Relaxed structures: Fm-3m Pt(111) on C2/m NbSb2(20-1)

12 cells of Pt(111) on 3 of NbSb2(20-1), with [2-31] along [112]; the film is strained by +3.2% and −3.5% in the plane and +0.3% along its normal. The learned potential PET-MAD placed the film on the substrate, for up to three pairs of terminations. DFT then relaxed up to 6 Å on each side of the interface, with the rest of the substrate held and the rest of the film rigid, and the same atoms of each slab alone.

The interface (Nb18Pt72Sb36), relaxed in r2SCAN+rVV10:
126
Lattice="1.8289 7.3045 0 -10.9735 0 0 0 0 40.32" pbc="T T F"
Sb -7.321 6.521 6.878
Sb -3.663 6.521 6.878
Sb -0.005 6.521 6.878
Sb -7.32 2.414 7.128
Sb -3.662 2.414 7.128
Sb -0.005 2.414 7.128
Nb -9.152 4.524 7.948
Nb -5.494 4.524 7.948
Nb -1.836 4.524 7.948
Nb -7.32 0.125 9.045
Nb -3.662 0.125 9.045
Nb -0.005 0.125 9.045
Sb -9.151 2.211 9.592
Sb -5.493 2.211 9.592
Sb -1.835 2.211 9.592
Sb -7.32 5.359 9.978
Sb -3.662 5.359 9.978
Sb -0.004 5.359 9.978
Sb -9.145 7.257 11.953
Sb -5.487 7.257 11.953
Sb -1.829 7.257 11.953
Sb -9.145 3.098 12.274
Sb -5.487 3.098 12.274
Sb -1.829 3.098 12.274
Nb -7.316 5.181 12.908
Nb -3.658 5.181 12.908
Nb 0 5.181 12.908
Nb -9.145 0.809 14.062
Nb -5.487 0.809 14.062
Nb -1.829 0.809 14.062
Sb -7.316 2.892 14.696
Sb -3.658 2.892 14.696
Sb 0 2.892 14.696
Sb -9.145 6.038 15.017
Sb -5.487 6.038 15.017
Sb -1.829 6.038 15.017
Sb -9.162 0.633 17.037
Sb -5.469 0.631 17.047
Sb -1.834 0.626 17.088
Sb -7.313 3.727 17.362
Sb -3.656 3.715 17.388
Sb -0.017 3.718 17.385
Nb -5.487 5.832 17.94
Nb -9.149 5.829 17.959
Nb -1.844 5.838 17.965
Nb -7.31 1.431 19.137
Nb -3.636 1.489 19.316
Nb -0.048 1.479 19.289
Sb -9.126 3.549 19.782
Sb -5.493 3.587 19.806
Sb -1.843 3.656 19.84
Sb -0.013 6.529 19.993
Sb -7.315 6.709 19.959
Sb -3.679 6.656 19.989
Pt -7.489 0.941 21.909
Pt -1.971 0.995 21.905
Pt -10.21 0.912 22.016
Pt -4.732 0.946 21.987
Pt -3.326 3.337 21.975
Pt -0.479 3.329 22.04
Pt -1.769 5.769 22.148
Pt -8.754 3.333 22.279
Pt -6.06 3.32 22.265
Pt -7.271 5.72 22.308
Pt -4.527 5.756 22.267
Pt 0.966 5.769 22.284
Pt -3.444 1.636 24.334
Pt -8.932 1.607 24.439
Pt -6.196 1.607 24.419
Pt -0.709 1.621 24.35
Pt -1.942 4.048 24.397
Pt 0.775 4.046 24.504
Pt -4.642 4.064 24.479
Pt -8.639 6.523 24.521
Pt -5.859 6.529 24.503
Pt -3.101 6.533 24.472
Pt -0.41 6.535 24.495
Pt -7.41 4.066 24.552
Pt -9.068 0.031 26.738
Pt -6.32 0.035 26.731
Pt -3.584 0.05 26.724
Pt -0.846 0.046 26.736
Pt -10.321 2.443 26.711
Pt -7.561 2.445 26.728
Pt -4.812 2.453 26.697
Pt -2.083 2.458 26.661
Pt -3.281 4.895 26.718
Pt -0.564 4.891 26.727
Pt -8.79 4.891 26.753
Pt -6.02 4.892 26.753
Pt -10.421 0.87 28.972
Pt -7.677 0.87 28.972
Pt -4.934 0.87 28.972
Pt -2.19 0.87 28.972
Pt -8.896 3.304 28.972
Pt -6.153 3.304 28.972
Pt -3.41 3.304 28.972
Pt -0.666 3.304 28.972
Pt -7.372 5.739 28.972
Pt -4.629 5.739 28.972
Pt -1.886 5.739 28.972
Pt 0.858 5.739 28.972
Pt -9.04 1.7 31.222
Pt -6.297 1.7 31.222
Pt -3.554 1.7 31.222
Pt -0.81 1.7 31.222
Pt -7.516 4.135 31.222
Pt -4.773 4.135 31.222
Pt -2.029 4.135 31.222
Pt 0.714 4.135 31.222
Pt -8.735 6.57 31.222
Pt -5.992 6.57 31.222
Pt -3.249 6.57 31.222
Pt -0.505 6.57 31.222
Pt -9.185 0.095 33.508
Pt -6.441 0.095 33.508
Pt -3.698 0.095 33.508
Pt -0.955 0.095 33.508
Pt -7.661 2.53 33.508
Pt -4.917 2.53 33.508
Pt -2.174 2.53 33.508
Pt 0.569 2.53 33.508
Pt -8.88 4.965 33.508
Pt -6.137 4.965 33.508
Pt -3.393 4.965 33.508
Pt -0.65 4.965 33.508

The strained slab of Fm-3m Pt(111) alone (Pt72), relaxed in r2SCAN+rVV10:
72
Lattice="1.8289 7.3045 0 -10.9735 0 0 0 0 25.6" pbc="T T F"
Pt -10.291 0.74 7.173
Pt -7.548 0.74 7.173
Pt -4.804 0.74 7.173
Pt -2.061 0.74 7.173
Pt -8.767 3.175 7.173
Pt -6.024 3.175 7.173
Pt -3.281 3.175 7.173
Pt -0.537 3.175 7.173
Pt -7.244 5.61 7.173
Pt -4.5 5.61 7.173
Pt -1.757 5.61 7.173
Pt 0.986 5.609 7.173
Pt -8.934 1.602 9.445
Pt -6.191 1.602 9.445
Pt -3.448 1.602 9.445
Pt -0.704 1.602 9.445
Pt -7.41 4.037 9.445
Pt -4.667 4.037 9.445
Pt -1.924 4.037 9.445
Pt 0.82 4.037 9.445
Pt -8.63 6.472 9.445
Pt -5.886 6.472 9.445
Pt -3.143 6.472 9.445
Pt -0.4 6.472 9.445
Pt -9.08 0.022 11.685
Pt -6.337 0.022 11.685
Pt -3.593 0.022 11.685
Pt -0.85 0.022 11.685
Pt -10.299 2.457 11.685
Pt -7.556 2.457 11.685
Pt -4.813 2.457 11.685
Pt -2.069 2.457 11.685
Pt -8.775 4.891 11.685
Pt -6.032 4.892 11.685
Pt -3.288 4.891 11.685
Pt -0.545 4.891 11.685
Pt -10.448 0.861 13.925
Pt -7.705 0.861 13.925
Pt -4.962 0.861 13.925
Pt -2.218 0.861 13.925
Pt -8.924 3.296 13.925
Pt -6.181 3.296 13.925
Pt -3.438 3.296 13.925
Pt -0.694 3.296 13.925
Pt -7.4 5.731 13.925
Pt -4.657 5.731 13.925
Pt -1.913 5.731 13.925
Pt 0.83 5.731 13.925
Pt -9.068 1.692 16.175
Pt -6.325 1.692 16.175
Pt -3.581 1.692 16.175
Pt -0.838 1.692 16.175
Pt -7.544 4.127 16.175
Pt -4.801 4.127 16.175
Pt -2.057 4.127 16.175
Pt 0.686 4.127 16.175
Pt -8.763 6.562 16.175
Pt -6.02 6.562 16.175
Pt -3.277 6.562 16.175
Pt -0.533 6.562 16.175
Pt -9.213 0.087 18.46
Pt -6.469 0.087 18.46
Pt -3.726 0.087 18.46
Pt -0.983 0.087 18.46
Pt -7.689 2.522 18.46
Pt -4.945 2.522 18.46
Pt -2.202 2.522 18.46
Pt 0.541 2.522 18.46
Pt -8.908 4.956 18.46
Pt -6.165 4.956 18.46
Pt -3.421 4.956 18.46
Pt -0.678 4.956 18.46
